Relaxed structures: Sr2Pb4O4BrCl3

Biaxial strain was applied to Sr2Pb4O4BrCl3 in the (001) plane. Positive strain is tensile. Indices refer to the conventional cell of the ordered crystal (P1). The atoms and the rest of the lattice relaxed, so that the only stress is the imposed one.

Sr2Pb4O4BrCl3 (P1), -1% biaxial strain in the (001) plane, relaxed in r2SCAN+rVV10 (VASP):
14
Lattice="-6.8764 -0.0649 0.012 -1.1187 6.8532 0.0442 2.1825 2.553 -7.0865" pbc="T T T"
O 1.144 4.677 -6.611
Br -1.348 7.963 -6.154
Pb -4.173 5.928 -5.609
Pb -0.552 4.633 -4.973
Cl -3.536 2.757 -4.428
O -5.871 5.916 -3.988
Sr -5.758 1.2 -3.499
O 0.047 3.395 -3.054
Cl -2.247 6.575 -2.568
Pb -5.256 4.653 -2.088
Pb -1.639 3.393 -1.419
Cl -4.597 1.516 -0.893
O -6.941 4.64 -0.429
Sr -6.81 -0.052 0.012

Sr2Pb4O4BrCl3 (P1), -1% biaxial strain in the (001) plane, relaxed in rev-vdW-DF2 (VASP):
14
Lattice="-6.9621 -0.0003 0.0191 -1.1973 6.8704 0.0147 2.1928 2.5668 -7.128" pbc="T T T"
O 1.119 4.682 -6.666
Br -1.41 7.964 -6.219
Pb -4.288 6.033 -5.644
Pb -0.589 4.635 -5.019
Cl -3.615 2.84 -4.455
O -5.997 6.018 -4.015
Sr -5.837 1.276 -3.511
O 0.018 3.394 -3.088
Cl -2.32 6.591 -2.611
Pb -5.376 4.753 -2.101
Pb -1.683 3.386 -1.446
Cl -4.679 1.581 -0.896
O -7.072 4.735 -0.437
Sr -6.899 0.015 0.017

Sr2Pb4O4BrCl3 (P1), -2% biaxial strain in the (001) plane, relaxed in r2SCAN+rVV10 (VASP):
14
Lattice="-6.8069 -0.0642 0.0363 -1.1074 6.784 0.0521 2.1853 2.5224 -7.1422" pbc="T T T"
O 1.142 4.628 -6.651
Br -1.325 7.889 -6.18
Pb -4.101 5.867 -5.624
Pb -0.543 4.576 -5.007
Cl -3.467 2.715 -4.453
O -5.787 5.85 -3.999
Sr -6.796 7.969 -3.449
O 0.045 3.363 -3.068
Cl -2.241 6.528 -2.561
Pb -5.184 4.611 -2.077
Pb -1.63 3.351 -1.426
Cl -4.525 1.487 -0.895
O -6.856 4.589 -0.413
Sr -6.737 -0.051 0.036

Sr2Pb4O4BrCl3 (P1), -2% biaxial strain in the (001) plane, relaxed in rev-vdW-DF2 (VASP):
14
Lattice="-6.8918 -0.0003 0.043 -1.1852 6.801 0.0269 2.1956 2.5323 -7.1801" pbc="T T T"
O 1.117 4.63 -6.702
Br -1.387 7.892 -6.236
Pb -4.214 5.969 -5.655
Pb -0.58 4.575 -5.05
Cl -3.543 2.791 -4.48
O -5.911 5.947 -4.02
Sr -5.767 1.257 -3.512
O 0.016 3.358 -3.098
Cl -2.312 6.537 -2.599
Pb -5.301 4.705 -2.088
Pb -1.674 3.347 -1.45
Cl -4.606 1.554 -0.897
O -6.986 4.684 -0.418
Sr -6.825 0.017 0.041

Sr2Pb4O4BrCl3 (P1), -3% biaxial strain in the (001) plane, relaxed in r2SCAN+rVV10 (VASP):
14
Lattice="-6.7376 -0.0635 0.0636 -1.0963 6.7147 0.0579 2.1919 2.4949 -7.204" pbc="T T T"
Sr -4.471 2.446 -7.14
O 1.143 4.582 -6.699
Br -1.293 7.814 -6.212
Pb -4.029 5.812 -5.642
Pb -0.529 4.521 -5.048
Cl -3.397 2.672 -4.481
O -5.7 5.784 -4.011
Sr -6.714 7.885 -3.446
O 0.043 3.332 -3.086
Cl -2.23 6.479 -2.556
Pb -5.111 4.568 -2.067
Pb -1.618 3.31 -1.435
Cl -4.458 1.465 -0.895
O -6.77 4.538 -0.397

Sr2Pb4O4BrCl3 (P1), -3% biaxial strain in the (001) plane, relaxed in rev-vdW-DF2 (VASP):
14
Lattice="-6.8216 -0.0003 0.0698 -1.1733 6.7316 0.0354 2.2022 2.5022 -7.2382" pbc="T T T"
O 1.119 4.583 -6.746
Br -1.358 7.819 -6.263
Pb -4.14 5.909 -5.668
Pb -0.567 4.519 -5.087
Cl -3.472 2.745 -4.506
O -5.824 5.879 -4.028
Sr -5.696 1.241 -3.513
O 0.014 3.326 -3.113
Cl -2.301 6.486 -2.592
Pb -5.226 4.66 -2.074
Pb -1.663 3.308 -1.458
Cl -4.535 1.525 -0.898
O -6.899 4.631 -0.399
Sr -6.75 0.019 0.067

Sr2Pb4O4BrCl3 (P1), -3% biaxial strain in the (001) plane, other dimensions held, relaxed in r2SCAN+rVV10 (VASP):
14
Lattice="-6.7375 -0.0637 -0.0106 -1.0961 6.7147 0.0304 2.1158 2.5102 -7.0376" pbc="T T T"
O 1.077 4.593 -6.571
Br -1.387 7.849 -6.117
Pb -4.068 5.814 -5.595
Pb -0.603 4.541 -4.948
Cl -3.42 2.669 -4.424
O -5.747 5.796 -3.99
Sr -6.752 7.893 -3.466
O 0.016 3.336 -3.041
Cl -2.281 6.491 -2.552
Pb -5.112 4.565 -2.102
Pb -1.654 3.321 -1.419
Cl -4.444 1.452 -0.923
O -6.78 4.54 -0.458
Sr -6.665 -0.051 -0.011

Sr2Pb4O4BrCl3 (P1), -3% biaxial strain in the (001) plane, other dimensions held, relaxed in rev-vdW-DF2 (VASP):
14
Lattice="-6.8215 -0.0003 0 -1.1731 6.7316 0.0001 2.1295 2.5264 -7.0804" pbc="T T T"
O 1.054 4.602 -6.629
Br -1.444 7.858 -6.183
Pb -4.177 5.92 -5.628
Pb -0.639 4.546 -4.996
Cl -3.496 2.75 -4.45
O -5.868 5.896 -4.014
Sr -5.732 1.254 -3.506
O -0.014 3.336 -3.075
Cl -2.346 6.497 -2.598
Pb -5.228 4.662 -2.113
Pb -1.698 3.32 -1.446
Cl -4.523 1.517 -0.922
O -6.907 4.634 -0.462
Sr -6.752 0.017 -0.002
